Relaxed structures from a DFT study of these cases:
- Ti on Ga's site with added H near the interface of amorphous HfO2 on amorphous InGa3Zn2O8
- Ti on Ga's site near the interface of amorphous HfO2 on amorphous InGa3Zn2O8

They can include metastable forms and reference structures, such as a clean host or a free molecule. Learned potentials proposed many of the starting structures, and made any amorphous part.

A periodic cell (Ga29HHf40In10O160TiZn20, charge +2), relaxed in r2SCAN:
261
Lattice="11 0 0 0 11 0 0 0 25.96" pbc="T T T"
Ga 0.919 4.805 0.169
O 0.658 1.263 0.323
Ga 1.857 9.289 0.498
O 4.308 10.921 0.642
O 4.582 5.681 0.705
O 0.581 7.997 0.828
Zn 4.817 1.82 0.924
O 10.323 5.771 0.94
O 3.487 8.385 0.881
In 9.796 2.375 1.049
O 7.735 9.907 1.315
Zn 7.32 0.792 1.669
O 1.883 5.45 1.663
O 7.235 5.787 1.694
Zn 7.131 7.892 1.734
In 9.832 9.773 1.774
O 1.094 10.306 1.887
Zn 5.764 4.494 2.015
Ga 4.536 9.687 2.049
Ga 1.451 1.222 2.063
O 3.205 1.952 2.124
O 6.269 2.538 2.085
O 0.653 2.957 2.335
Ga 0.562 6.713 2.265
O 9.081 7.718 2.271
O 9.368 0.814 2.449
In 3.518 6.69 2.4
O 8.986 3.661 2.525
Ga 8.966 5.544 2.48
Zn 2.677 3.767 2.627
O 5.277 7.994 2.812
O 5.801 10.981 2.937
O 1.76 7.779 3.176
O 4.301 4.815 3.317
Zn 7.625 2.787 3.521
O 10.653 5.716 3.545
O 3.392 10.059 3.459
Zn 4.084 0.922 3.611
Ga 1.537 9.597 3.673
Ga 0.225 3.984 3.842
O 10.346 9.577 3.927
O 1.209 0.655 4.012
O 8.248 5.993 4.253
In 9.081 7.918 4.404
Ga 6.779 10.559 4.399
In 10.118 0.713 4.455
O 1.974 4.143 4.519
Ga 5.478 7.782 4.648
O 7.121 8.801 4.679
O 3.529 6.797 4.837
O 8.057 0.852 4.942
O 10.327 2.837 4.985
O 6.646 3.461 4.974
Ga 3.534 4.941 5.079
O 3.747 1.759 5.25
Ga 7.239 5.089 5.434
O 1.646 9.3 5.574
O 5.936 6.339 5.667
O 5.875 0.132 5.923
In 1.96 1.011 5.948
Zn 5.17 2.712 6.003
Ga 2.762 7.952 6.013
O 4.578 8.61 6.298
O 9.781 7.823 6.371
O 10.805 0.213 6.534
Ga 7.399 0.954 6.716
Ga 10.709 3.249 6.719
O 4.227 4.35 6.717
Zn 0.041 9.236 6.691
O 10.934 5.053 6.89
Ga 4.715 10.305 7.04
O 8.087 5.056 7.106
Ga 9.472 6.245 7.196
O 1.277 2.479 7.256
Zn 5.703 7.216 7.309
O 3.026 10.886 7.433
O 6.433 2.301 7.515
O 2.098 7.364 7.637
O 9.385 2.352 7.695
O 8.284 10.742 7.826
Ga 9.94 0.589 8.167
Zn 0.959 5.819 8.28
O 7.164 7.707 8.377
Ga 4.668 4.478 8.522
In 7.911 3.549 8.62
O 5.675 10.445 8.589
O 0.404 9.83 8.745
O 4.569 6.402 8.76
Zn 2.084 2.668 8.908
O 10.044 6.376 8.944
Ga 7.299 9.468 8.914
Ga 2.19 10.348 8.976
Zn 5.552 1.426 9.164
O 4.011 2.898 9.205
Ga 3.05 7.303 9.259
O 6.27 4.622 9.522
O 3.274 9.061 9.792
O 2.126 0.848 9.988
O 7.267 2.01 10.001
O 1.913 6.027 9.967
O 9.933 0.711 10.071
In 6.32 6.712 10.143
O 8.728 9.377 10.233
Ga 10.539 9.481 10.36
O 1.162 3.239 10.524
O 8.82 4.27 10.527
H 0.794 7.18 10.451
O 6.25 8.921 10.594
Ti 9.571 6.032 10.651
O 4.897 0.729 10.878
O 0.088 7.708 10.903
Ga 4.691 9.909 10.874
Zn 0.587 1.341 11.002
Ga 8.311 0.95 11.073
O 8.139 6.936 11.201
In 3.445 2.09 11.34
Zn 6.971 3.495 11.376
Ga 1.653 4.781 11.523
O 3.408 4.158 11.7
O 4.975 6.802 11.743
O 10.828 5.335 11.823
Ga 7.745 8.896 11.8
O 0.235 9.895 12.053
O 7.64 10.736 12.272
In 9.837 3.382 12.355
O 8.082 2.188 12.512
Ga 4.6 5.233 12.521
O 4.24 9.47 12.563
O 10.76 1.545 12.691
O 6.082 4.21 12.848
Ga 0.834 8.237 12.781
O 1.894 6.62 12.931
O 2.586 1.167 12.984
Zn 5.454 8.114 13.235
O 1.084 3.871 13.323
O 7.353 8.239 13.434
Zn 10.274 10.768 13.457
O 10.345 7.519 13.637
Zn 3.229 10.44 13.795
O 9.322 4.632 13.88
Hf 0.134 5.664 14.025
Hf 7.173 0.862 14.108
Hf 1.287 2.071 14.232
O 1.883 8.832 14.294
O 4.25 5.419 14.363
O 5.431 2.046 14.457
Zn 8.68 7.484 14.604
O 8.8 10.742 14.705
Hf 3.055 7.11 14.795
Hf 5.645 4.045 14.952
O 4.809 8.093 15.048
O 0.477 0.19 15.11
O 10.548 2.556 15.271
O 5.993 10.712 15.332
O 8.03 2.165 15.416
O 1.643 5.755 15.412
O 2.561 2.552 15.676
O 7.162 5.033 15.723
O 3.167 10.804 15.684
O 10.118 5.87 15.842
Hf 9.124 4.025 15.864
Hf 9.684 0.946 16.09
Hf 4.564 1.2 16.166
O 7.849 7.77 16.299
Hf 1.374 9.677 16.304
Hf 6.116 8.955 16.497
O 4.992 3.426 16.721
O 2.587 7.792 16.677
O 10.948 8.14 16.723
O 0.142 4.006 17.172
Hf 0.746 6.282 17.169
O 10.335 10.45 17.415
Hf 1.968 3.14 17.488
O 5.429 7.249 17.548
O 5.96 1.176 17.629
O 8.529 4.402 17.731
Hf 6.995 5.869 17.718
Hf 9.188 8.564 17.775
O 7.6 9.856 17.79
O 9.441 1.868 17.89
O 3.5 1.827 18.026
O 2.174 10.053 18.034
O 2.33 5.024 18.098
O 5.007 9.715 18.059
Hf 3.658 8.141 18.476
O 1.005 1.719 18.599
Hf 5.344 2.853 18.759
O 8.299 6.965 18.756
Hf 10.081 3.659 18.922
O 10.779 5.787 18.939
O 6.019 4.805 19.07
O 1.647 7.561 19.062
Hf 10.172 0.449 19.22
Hf 6.484 10.976 19.253
Hf 2.747 0.463 19.422
O 10.18 8.549 19.548
O 6.994 2.13 19.768
O 3.86 6.568 19.773
Hf 1.803 5.69 20.005
O 4.728 0.945 20.05
O 8.45 10.817 20.119
O 0.828 3.879 20.25
O 3.291 9.465 20.168
O 8.884 4.555 20.274
O 0.805 10.854 20.3
O 4.296 3.459 20.411
O 9.881 2.107 20.459
Hf 9.509 6.502 20.489
Hf 0.989 8.825 20.593
O 6.218 9.742 20.943
O 2.449 1.649 21.145
Hf 4.77 5.335 21.166
Hf 7.712 3.212 21.294
O 0.434 6.805 21.318
O 8.116 7.688 21.336
Hf 0.612 2.264 21.508
O 6.693 4.899 21.841
O 2.7 5.566 21.795
Hf 8.172 9.633 21.814
Hf 4.444 9.028 21.878
Hf 4.306 2.007 21.991
O 5.359 7.162 22.05
O 10.336 9.434 21.977
O 2.335 8.426 22.184
O 6.317 2.121 22.498
O 9.171 5.689 22.486
O 4.295 10.952 22.52
O 4.323 3.962 22.88
Hf 7.279 6.657 22.938
O 8.782 2.767 22.953
O 0.533 3.458 23.091
Hf 1.681 6.759 23.119
O 0.491 0.912 23.2
O 7.246 8.691 23.484
O 8.728 10.747 23.503
Hf 10.732 10.138 23.776
Hf 9.717 4.346 23.869
O 3.235 1.703 24.024
O 0.378 8.181 24.006
O 4.328 8.897 24.012
Hf 7.179 2.158 24.401
O 5.849 5.908 24.437
O 3.147 6.319 24.426
O 0.35 5.76 24.513
Hf 3.967 10.838 24.54
Hf 1.324 2.152 24.633
O 6.117 0.285 24.698
O 8.502 6.572 24.741
Hf 4.194 4.431 24.773
O 1.957 10.254 24.914
O 8.093 3.892 25.058
Hf 7.541 9.922 25.138
Hf 4.693 7.41 25.322
O 5.487 2.967 25.386
Hf 10.222 7.317 25.408
O 10.736 3.451 25.501
O 2.381 3.784 25.467
O 9.654 9.388 25.52
Zn 7.247 5.442 25.787
O 8.277 1.226 25.871
O 6.331 8.348 25.952

A periodic cell (Ga29HHf40In10O160TiZn20, charge +2), relaxed in r2SCAN:
261
Lattice="11 0 0 0 11 0 0 0 25.96" pbc="T T T"
O 6.267 8.41 0.008
Ga 0.868 4.852 0.18
O 0.631 1.334 0.381
Ga 1.805 9.371 0.546
O 4.516 5.739 0.736
O 4.264 10.984 0.662
O 0.479 8.112 0.863
O 3.429 8.45 0.909
Zn 4.77 1.88 0.973
O 10.278 5.842 0.951
In 9.753 2.427 1.085
O 7.712 9.957 1.317
Zn 7.292 0.843 1.697
O 1.825 5.511 1.678
O 7.185 5.847 1.698
Zn 7.082 7.961 1.758
In 9.803 9.799 1.81
Zn 5.699 4.565 2.027
O 1.068 10.381 1.956
Ga 1.417 1.288 2.122
O 6.224 2.612 2.13
Ga 4.492 9.755 2.08
O 3.167 2.015 2.183
Ga 0.512 6.785 2.273
O 9.02 7.772 2.336
O 0.609 3.024 2.392
In 3.468 6.747 2.441
O 9.354 0.85 2.468
Ga 8.906 5.615 2.503
O 8.935 3.725 2.559
Zn 2.616 3.829 2.688
O 5.235 8.055 2.838
O 5.776 0.037 2.958
O 1.719 7.849 3.174
O 4.243 4.848 3.364
O 3.366 10.138 3.505
Zn 7.545 2.892 3.575
O 10.597 5.806 3.568
Zn 4.065 0.99 3.686
Ga 1.518 9.659 3.736
Ga 0.152 4.068 3.873
O 10.319 9.627 3.994
O 1.181 0.747 4.095
O 8.187 6.033 4.281
Ga 6.753 10.594 4.423
In 10.091 0.782 4.487
In 9.07 7.935 4.474
O 1.883 4.248 4.596
Ga 5.455 7.821 4.676
O 7.096 8.836 4.708
O 3.492 6.85 4.832
O 8.035 0.891 4.942
O 10.243 2.953 5.035
O 6.671 3.496 5.136
Ga 3.481 5.001 5.137
O 3.696 1.958 5.253
Ga 7.238 5.161 5.526
O 1.62 9.297 5.61
O 5.879 6.365 5.694
O 5.845 0.195 5.925
In 1.907 1.293 6.012
Ga 2.754 7.978 6.048
Zn 5.077 2.882 6.125
O 4.564 8.635 6.321
O 9.728 7.899 6.46
O 10.819 0.33 6.604
Ga 7.405 1.045 6.715
Zn 0.002 9.324 6.665
Ga 10.435 3.382 6.795
O 4.048 4.474 6.854
Ga 4.707 10.337 7.04
O 1.085 2.716 7.327
O 10.546 5.128 7.346
O 7.955 5.182 7.265
O 3.024 0.011 7.393
Zn 5.694 7.215 7.364
O 6.275 2.256 7.555
O 9.078 2.319 7.566
Ga 9.16 6.588 7.594
O 2.088 7.29 7.635
O 8.263 10.743 7.808
Zn 1.182 5.606 8.031
Ga 9.866 0.654 8.189
O 7.387 7.609 8.282
In 7.638 3.56 8.599
O 5.706 10.319 8.58
O 0.422 9.727 8.687
Ga 4.236 4.583 8.771
O 4.595 6.589 8.833
Ga 7.385 9.398 8.854
Ga 2.192 10.32 8.879
Zn 5.467 1.398 9.135
Zn 1.769 2.599 9.056
O 3.774 2.804 9.199
O 10.087 6.946 9.265
Ga 2.922 7.3 9.332
O 6.023 4.564 9.619
O 2.4 5.414 9.603
O 3.361 9.094 9.635
O 1.992 0.758 9.983
O 9.901 0.935 10.029
O 7.172 1.996 10.033
Ga 10.623 8.754 10.04
In 6.301 6.617 10.174
O 8.86 9.337 10.194
O 8.85 4.174 10.356
O 6.379 8.794 10.509
O 1.275 7.687 10.598
O 0.936 3.156 10.703
Ti 9.509 5.826 10.656
H 0.928 6.779 10.694
Ga 4.794 9.798 10.716
O 4.905 0.615 10.795
Ga 8.297 0.898 11
Zn 0.512 0.483 11.125
In 3.416 1.912 11.237
O 8.147 6.782 11.236
Zn 7.059 3.37 11.47
Ga 1.813 4.63 11.492
O 0.026 5.503 11.628
O 3.524 3.951 11.729
O 5.037 6.664 11.825
Ga 7.856 8.869 11.751
O 0.148 9.578 11.827
In 10.207 3.091 12.091
O 7.63 10.702 12.235
O 8.315 2.118 12.445
O 4.419 9.307 12.422
Ga 4.691 5.064 12.541
Ga 1.123 8.095 12.643
O 10.946 1.243 12.795
O 2.773 0.917 12.927
O 6.219 4.136 12.918
O 2.096 6.385 12.878
O 1.222 3.724 13.249
Zn 5.63 8.002 13.21
O 10.547 7.445 13.443
O 7.542 8.181 13.385
Zn 10.39 10.417 13.478
O 9.671 4.288 13.739
Zn 3.48 10.227 13.721
Hf 0.25 5.559 13.902
Hf 7.367 0.801 14.116
Hf 1.511 1.907 14.12
O 2.073 8.662 14.161
O 4.327 5.273 14.385
Zn 8.855 7.378 14.578
O 5.681 2.045 14.674
O 8.935 10.684 14.717
Hf 3.173 6.938 14.777
Hf 5.809 4.046 15.025
O 4.896 7.977 14.992
O 0.602 10.94 15.048
O 8.403 2.145 15.313
O 6.114 10.631 15.265
O 1.663 5.635 15.391
O 2.924 2.425 15.492
O 7.399 5.073 15.547
O 0.193 2.387 15.625
O 10.095 5.932 15.62
O 3.306 10.594 15.59
Hf 9.206 4.044 15.832
Hf 9.92 0.888 16.093
Hf 4.584 1.039 16.128
O 7.927 7.862 16.19
Hf 1.504 9.508 16.224
Hf 6.162 8.885 16.463
O 2.657 7.691 16.633
O 10.977 8.109 16.689
O 5.423 3.949 16.981
O 10.982 4.157 17.123
Hf 0.711 6.235 17.127
Hf 1.808 3.048 17.155
O 10.242 10.398 17.447
O 5.466 7.2 17.541
O 5.944 1.227 17.598
O 8.455 4.294 17.693
Hf 9.146 8.517 17.749
Hf 6.874 5.67 17.781
O 9.491 1.845 17.86
O 3.499 1.932 17.884
O 7.542 9.771 17.857
O 2.188 10.084 17.932
O 2.214 4.856 18.032
O 4.978 9.718 17.97
O 1.034 1.764 18.473
Hf 3.675 8.11 18.464
O 8.247 6.878 18.687
Hf 5.289 2.879 18.789
Hf 10.044 3.664 18.93
O 10.75 5.796 18.927
O 1.645 7.531 18.999
Hf 10.082 0.422 19.228
Hf 6.42 10.972 19.223
Hf 2.69 0.531 19.323
O 6.076 4.809 19.378
O 10.137 8.488 19.54
O 3.833 6.493 19.692
O 6.926 2.123 19.781
O 4.638 0.958 19.979
Hf 1.779 5.64 19.951
O 3.258 9.449 20.111
O 8.376 10.825 20.111
O 0.781 10.826 20.179
O 0.736 3.898 20.303
O 8.847 4.551 20.273
O 9.878 2.086 20.432
O 4.212 3.466 20.429
Hf 9.463 6.526 20.465
Hf 0.969 8.805 20.538
O 6.149 9.776 20.926
O 2.37 1.639 21.11
Hf 4.746 5.348 21.18
Hf 7.602 3.27 21.292
O 0.408 6.81 21.281
O 8.058 7.711 21.322
Hf 0.557 2.286 21.535
O 2.661 5.6 21.76
Hf 8.105 9.655 21.808
Hf 4.38 9.066 21.871
O 10.285 9.482 21.936
Hf 4.217 2.032 21.999
O 6.641 4.924 21.968
O 5.297 7.2 22.021
O 2.286 8.454 22.157
O 6.232 2.153 22.503
O 9.137 5.74 22.491
O 4.235 10.985 22.52
O 8.72 2.809 22.915
O 4.25 3.985 22.898
Hf 7.233 6.702 22.952
O 0.491 3.483 23.12
Hf 1.633 6.779 23.089
O 0.438 0.943 23.224
O 7.169 8.739 23.475
O 8.672 10.775 23.489
Hf 10.67 10.162 23.749
Hf 9.675 4.37 23.849
O 3.175 1.733 24.015
O 0.34 8.216 23.985
O 4.265 8.936 24.017
Hf 7.11 2.211 24.405
O 3.096 6.361 24.418
O 0.305 5.798 24.513
O 5.787 5.972 24.464
Hf 3.925 10.876 24.555
O 6.072 0.327 24.703
Hf 1.276 2.182 24.666
Hf 4.141 4.484 24.783
O 8.445 6.663 24.751
O 8.031 3.958 25.019
O 1.913 10.315 24.95
Hf 7.496 9.959 25.141
Hf 4.626 7.465 25.349
O 5.43 3.013 25.408
Hf 10.185 7.365 25.397
O 10.674 3.5 25.521
O 2.331 3.824 25.48
O 9.601 9.431 25.499
Zn 7.211 5.502 25.792
O 8.217 1.306 25.889

A periodic cell (Ga29HHf40In10O160TiZn20, charge +2), relaxed in r2SCAN:
261
Lattice="11 0 0 0 11 0 0 0 25.96" pbc="T T T"
O 6.303 8.372 -0.002
Ga 0.869 4.908 0.145
O 0.632 1.446 0.505
Ga 1.823 9.404 0.566
O 4.39 10.944 0.647
O 4.534 5.737 0.757
O 0.483 8.148 0.843
Zn 4.851 1.85 0.932
O 10.289 5.877 0.937
O 3.442 8.459 0.907
In 9.711 2.419 1.052
O 7.732 9.939 1.324
O 1.85 5.611 1.604
Zn 7.314 0.821 1.745
O 7.221 5.842 1.718
Zn 7.125 7.952 1.774
In 9.813 9.802 1.868
Zn 5.715 4.569 2.031
O 1.058 10.4 1.962
O 3.232 1.978 2.1
O 6.243 2.629 2.114
Ga 4.553 9.775 2.104
Ga 1.449 1.328 2.211
Zn 2.706 3.864 2.27
Ga 0.505 6.824 2.26
O 9.069 7.772 2.374
O 9.363 0.867 2.498
O 8.958 3.698 2.516
Ga 8.954 5.579 2.533
In 3.484 6.806 2.453
O 0.871 3.157 2.625
O 5.3 8.089 2.82
O 5.828 0.064 3.017
O 1.719 7.869 3.185
O 4.122 4.782 3.315
O 3.38 10.182 3.476
Zn 7.575 2.912 3.565
O 10.652 5.805 3.564
Zn 4.113 1.044 3.677
Ga 1.528 9.682 3.729
O 10.329 9.632 4.04
O 1.188 0.744 4.088
Ga 0.358 4.175 4.088
O 8.24 5.989 4.302
In 10.107 0.816 4.538
In 9.103 7.903 4.527
Ga 6.784 10.63 4.51
O 3.653 6.907 4.74
Ga 5.537 7.83 4.675
O 7.153 8.862 4.721
O 8.074 0.911 5.021
O 10.334 3 5.101
O 6.646 3.514 5.077
Ga 3.621 5.022 5.118
O 3.662 2.05 5.204
O 1.775 4.75 5.233
Ga 7.293 5.124 5.576
O 1.677 9.336 5.595
O 5.965 6.373 5.697
O 5.864 0.25 5.992
In 1.95 1.19 6.01
Ga 2.852 8.024 5.967
Zn 5.147 2.774 6.15
O 4.642 8.661 6.306
O 9.79 7.794 6.504
O 10.864 0.292 6.598
Zn 0.029 9.264 6.637
Ga 7.491 1.04 6.827
O 4.193 4.448 6.801
Ga 10.462 3.333 6.905
Zn 1.457 5.411 7.074
Ga 4.77 10.324 7.121
O 1.164 2.663 7.3
O 8.022 5.099 7.296
Zn 5.711 7.203 7.378
O 3.063 10.989 7.394
O 10.623 5.072 7.491
O 2.127 7.213 7.453
O 6.375 2.283 7.612
O 9.149 2.242 7.668
Ga 9.212 6.497 7.687
O 8.34 10.673 7.833
Ga 9.963 0.523 8.254
O 7.428 7.564 8.295
O 5.802 10.343 8.625
Ga 4.309 4.544 8.702
O 0.373 9.702 8.659
In 7.761 3.557 8.753
O 4.591 6.564 8.803
Ga 2.198 10.16 8.824
Zn 1.944 2.293 8.938
Ga 7.453 9.345 8.907
Zn 5.538 1.424 9.224
O 3.874 2.738 9.206
Ga 2.814 7.204 9.24
O 2.492 5.249 9.285
H 10.879 6.311 9.343
O 10.07 6.841 9.429
O 3.498 9.001 9.392
O 6.048 4.539 9.596
O 2.091 0.537 9.989
O 9.963 0.892 10.094
O 7.239 1.962 10.123
In 6.294 6.581 10.139
Ga 10.707 8.631 10.086
O 8.913 9.247 10.215
O 1.393 7.7 10.481
O 6.389 8.775 10.539
O 8.869 4.169 10.599
Ga 4.774 9.758 10.637
O 1.18 2.797 10.677
O 4.926 0.574 10.857
Ga 1.863 4.515 10.853
Ga 8.348 0.828 11.047
Zn 0.607 0.336 11.149
In 3.394 1.867 11.26
O 8.044 6.786 11.276
O 0.286 5.064 11.533
Zn 7.223 3.397 11.593
Ti 9.449 5.726 11.634
O 3.332 3.922 11.806
O 5.03 6.596 11.799
Ga 7.885 8.742 11.768
O 0.131 9.495 11.848
In 10.347 2.958 11.968
O 4.277 9.189 12.314
O 7.758 10.603 12.299
Ga 1.191 7.95 12.396
O 8.378 2.037 12.536
Ga 4.571 5.027 12.499
O 10.968 1.111 12.799
O 10.468 7.079 12.763
O 2.801 0.868 12.947
O 6.062 4.016 12.895
O 2.154 6.377 12.954
Zn 5.566 7.971 13.132
O 9.373 4.709 13.193
Zn 10.225 10.328 13.423
O 7.487 8.126 13.458
O 0.761 3.429 13.673
Hf 0.452 5.412 13.745
Zn 3.41 10.116 13.654
Hf 7.398 0.819 14.102
O 1.926 8.599 14.132
Hf 1.501 1.601 14.259
O 4.301 5.306 14.366
Zn 8.454 6.935 14.61
O 5.756 2.049 14.748
Hf 3.135 6.967 14.76
O 8.836 10.664 14.816
Hf 5.727 4.054 14.985
O 4.85 8.032 14.953
O 0.417 10.766 14.984
O 6.024 10.628 15.221
O 8.561 2.221 15.264
O 7.37 5.145 15.347
O 10.108 5.911 15.349
O 1.69 5.604 15.38
O 3.025 2.477 15.454
O 3.105 10.7 15.478
Hf 9.118 4.132 15.795
O 0.503 1.968 16.012
Hf 4.561 1.002 16.098
Hf 9.882 0.833 16.17
Hf 1.434 9.476 16.198
O 7.813 7.711 16.296
Hf 6.119 8.903 16.416
O 2.586 7.713 16.628
O 10.883 8.067 16.684
O 5.489 4.045 16.985
O 10.929 4.133 16.964
Hf 0.67 6.204 17.043
Hf 1.862 3.029 17.151
O 5.378 7.255 17.549
O 10.19 10.382 17.535
O 5.938 1.269 17.578
O 8.425 4.37 17.587
Hf 6.798 5.765 17.782
Hf 9.094 8.503 17.763
O 7.494 9.78 17.82
O 9.466 1.846 17.92
O 3.498 1.92 17.871
O 4.902 9.796 17.854
O 2.129 10.144 17.897
O 2.143 4.885 18.022
Hf 3.615 8.167 18.448
O 1.053 1.93 18.661
Hf 5.297 2.919 18.764
O 8.19 6.893 18.75
Hf 10.092 3.666 18.89
O 10.719 5.787 18.853
O 1.606 7.58 19.002
Hf 6.381 10.998 19.19
Hf 10.037 0.444 19.304
Hf 2.651 0.566 19.329
O 6.022 4.89 19.368
O 10.094 8.466 19.547
O 3.792 6.541 19.685
O 6.91 2.163 19.768
Hf 1.755 5.69 19.926
O 4.624 0.97 19.971
O 3.249 9.488 20.09
O 8.316 10.837 20.112
O 8.812 4.532 20.161
O 0.761 10.836 20.189
O 4.202 3.474 20.4
O 0.663 3.986 20.364
Hf 9.442 6.499 20.444
O 9.846 2.12 20.488
Hf 0.924 8.815 20.533
O 6.115 9.754 20.888
Hf 4.734 5.363 21.147
O 2.365 1.648 21.16
Hf 7.652 3.266 21.29
O 0.387 6.825 21.271
O 8.064 7.694 21.341
Hf 0.563 2.343 21.555
O 2.647 5.608 21.739
Hf 8.052 9.641 21.804
O 6.637 4.911 21.936
Hf 4.358 9.069 21.86
O 10.238 9.508 21.913
Hf 4.231 2.04 21.981
O 5.288 7.196 22.025
O 2.281 8.463 22.13
O 9.121 5.661 22.423
O 6.252 2.156 22.481
O 4.236 10.987 22.515
O 8.733 2.814 22.947
O 4.248 3.993 22.873
Hf 7.225 6.67 22.937
Hf 1.647 6.789 23.072
O 0.523 3.492 23.173
O 0.407 0.966 23.265
O 7.17 8.715 23.482
O 8.628 10.79 23.468
Hf 10.616 10.183 23.721
Hf 9.665 4.396 23.879
O 3.191 1.757 24.032
O 0.353 8.255 23.968
O 4.251 8.938 24.022
Hf 7.136 2.19 24.384
O 3.11 6.352 24.406
O 0.314 5.828 24.486
O 5.8 5.952 24.473
Hf 3.949 10.89 24.554
O 6.084 0.329 24.66
Hf 1.294 2.169 24.711
O 8.502 6.568 24.695
Hf 4.162 4.474 24.759
O 1.935 10.415 25.011
O 8.052 3.924 25.067
Hf 7.486 9.952 25.151
O 5.455 3.01 25.372
Hf 10.194 7.397 25.378
Hf 4.633 7.466 25.354
O 10.692 3.527 25.543
O 2.358 3.828 25.549
O 9.573 9.425 25.463
Zn 7.231 5.491 25.808
O 8.212 1.263 25.893
